Relaxed crystal structures

Ba7Fe7F34 (C2/m), relaxed in r2SCAN:
{"group": "C2/m", "cell": {"a": 17.075, "b": 11.321, "c": 7.686, "beta": 102.06}, "sites": [["Ba", "2a", 0, 0, 0], ["Ba", "4i", 0.2636, 0, 0.1296], ["Ba", "8j", 0.1421, 0.2974, 0.2959], ["Fe", "2d", 0, 0.5, 0.5], ["Fe", "4i", 0.1743, 0, 0.541], ["Fe", "8j", 0.1086, 0.2439, 0.7982], ["F", "4i", 0.1142, 0, 0.301], ["F", "4i", 0.2536, 0, 0.7624], ["F", "4i", 0.44, 0, 0.6844], ["F", "8j", 0.0003, 0.2053, 0.2044], ["F", "8j", 0.0812, 0.3675, 0.6095], ["F", "8j", 0.1088, 0.1254, 0.6079], ["F", "8j", 0.1189, 0.3702, 0.9673], ["F", "8j", 0.1336, 0.1312, 0.996], ["F", "8j", 0.2204, 0.2617, 0.8033], ["F", "8j", 0.2402, 0.1184, 0.4553]]}

Ba7Fe7F34 (C2/m), relaxed in r2SCAN+U:
{"group": "C2/m", "cell": {"a": 17.064, "b": 11.382, "c": 7.693, "beta": 101.88}, "sites": [["Ba", "2a", 0, 0, 0], ["Ba", "4i", 0.2641, 0, 0.1315], ["Ba", "8j", 0.1411, 0.2989, 0.2973], ["Fe", "2d", 0, 0.5, 0.5], ["Fe", "4i", 0.1744, 0, 0.5412], ["Fe", "8j", 0.1098, 0.2429, 0.7992], ["F", "4i", 0.1135, 0, 0.3022], ["F", "4i", 0.2529, 0, 0.7626], ["F", "4i", 0.4359, 0, 0.683], ["F", "8j", -0.0004, 0.2052, 0.2026], ["F", "8j", 0.085, 0.3622, 0.6117], ["F", "8j", 0.1086, 0.1234, 0.6107], ["F", "8j", 0.1198, 0.3687, 0.9676], ["F", "8j", 0.134, 0.1304, 0.9958], ["F", "8j", 0.2218, 0.2601, 0.8043], ["F", "8j", 0.2393, 0.1181, 0.4554]]}

Ba4Fe4O11 (Amm2), relaxed in r2SCAN:
{"group": "Amm2", "cell": {"a": 9.6, "b": 5.748, "c": 9.904}, "sites": [["Ba", "2a", 0, 0, 0], ["Ba", "2b", 0.5, 0, 0.3514], ["Ba", "4c", 0.2915, 0, 0.6823], ["Fe", "4c", 0.1533, 0, 0.356], ["Fe", "4c", 0.3635, 0, 0.0172], ["O", "2a", 0, 0, 0.2457], ["O", "2a", 0, 0, 0.4833], ["O", "2b", 0.5, 0, 0.8648], ["O", "4c", 0.2578, 0, 0.2006], ["O", "4e", 0.5, 0.2325, 0.0938], ["O", "8f", 0.2415, 0.2429, 0.9356]]}

Ba2Fe2OS2F2 (I4/mmm), relaxed in r2SCANh:
{"group": "I4/mmm", "cell": {"a": 4.111, "c": 19.187}, "sites": [["Ba", "4e", 0, 0, 0.1662], ["Fe", "4c", 0, 0.5, 0], ["O", "2a", 0, 0, 0], ["S", "4e", 0, 0, 0.4141], ["F", "4d", 0, 0.5, 0.25]]}
